Relaxed crystal structures

Dy2Pt2O7 (Fd-3m), relaxed in r2SCAN:
{"group": "Fd-3m", "origin": 2, "cell": {"a": 10.177}, "sites": [["Dy", "16d", 0.5, 0.5, 0.5], ["Pt", "16c", 0, 0, 0], ["O", "48f", 0.3401, 0.125, 0.125], ["O", "8b", 0.375, 0.375, 0.375]]}

Dy2Mn2O7 (Fd-3m), relaxed in r2SCAN:
{"group": "Fd-3m", "origin": 2, "cell": {"a": 9.893}, "sites": [["Dy", "16d", 0.5, 0.5, 0.5], ["Mn", "16c", 0, 0, 0], ["O", "48f", 0.3278, 0.125, 0.125], ["O", "8b", 0.375, 0.375, 0.375]]}

Dy2Ru2O7 (Fd-3m), relaxed in r2SCAN:
{"group": "Fd-3m", "origin": 2, "cell": {"a": 10.139}, "sites": [["Dy", "16d", 0.5, 0.5, 0.5], ["Ru", "16c", 0, 0, 0], ["O", "48f", 0.3366, 0.125, 0.125], ["O", "8b", 0.375, 0.375, 0.375]]}

Dy2Pd2O7 (Fd-3m), relaxed in r2SCAN:
{"group": "Fd-3m", "origin": 2, "cell": {"a": 10.133}, "sites": [["Dy", "16d", 0.5, 0.5, 0.5], ["Pd", "16c", 0, 0, 0], ["O", "48f", 0.3385, 0.125, 0.125], ["O", "8b", 0.375, 0.375, 0.375]]}

Dy2Pt2O7 (Imma), relaxed in r2SCAN:
{"group": "Imma", "cell": {"a": 7.23, "b": 10.081, "c": 7.214}, "sites": [["Dy", "4a", 0, 0, 0], ["Dy", "4d", 0.25, 0.25, 0.75], ["Pt", "4c", 0.25, 0.25, 0.25], ["Pt", "4b", 0, 0, 0.5], ["O", "4e", 0, 0.25, 0.1262], ["O", "8h", 0, 0.3927, 0.7377], ["O", "16j", 0.2203, 0.3809, 0.4573]]}

Dy2Pt2O7 (P21), relaxed in r2SCAN:
{"group": "P2_1", "cell": {"a": 7.532, "b": 5.357, "c": 13.36, "beta": 97.77}, "sites": [["Dy", "2a", 0.1386, 0, 0.0611], ["Dy", "2a", 0.231, 0.4626, 0.4242], ["Dy", "2a", 0.286, 0.9141, 0.6432], ["Dy", "2a", 0.3619, 0.4429, 0.8983], ["Pt", "2a", 0.0235, 0.4404, 0.6107], ["Pt", "2a", 0.073, 0.9401, 0.8141], ["Pt", "2a", 0.4143, 0.4413, 0.1837], ["Pt", "2a", 0.4712, 0.9365, 0.3872], ["O", "2a", 0.0029, 0.1106, 0.6777], ["O", "2a", 0.0684, 0.7524, 0.5238], ["O", "2a", 0.0791, 0.2229, 0.9113], ["O", "2a", 0.1311, 0.6327, 0.7324], ["O", "2a", 0.1407, 0.7242, 0.9314], ["O", "2a", 0.1702, 0.3054, 0.1807], ["O", "2a", 0.2221, 1.0696, 0.3798], ["O", "2a", 0.27, 0.3179, 0.5865], ["O", "2a", 0.3261, 0.0746, 0.8033], ["O", "2a", 0.3652, 0.7512, 0.1104], ["O", "2a", 0.4136, 0.2469, 0.0548], ["O", "2a", 0.4193, 0.6001, 0.3223], ["O", "2a", 0.4427, 0.7474, 0.5233], ["O", "2a", 0.4788, 0.629, 0.7363]]}
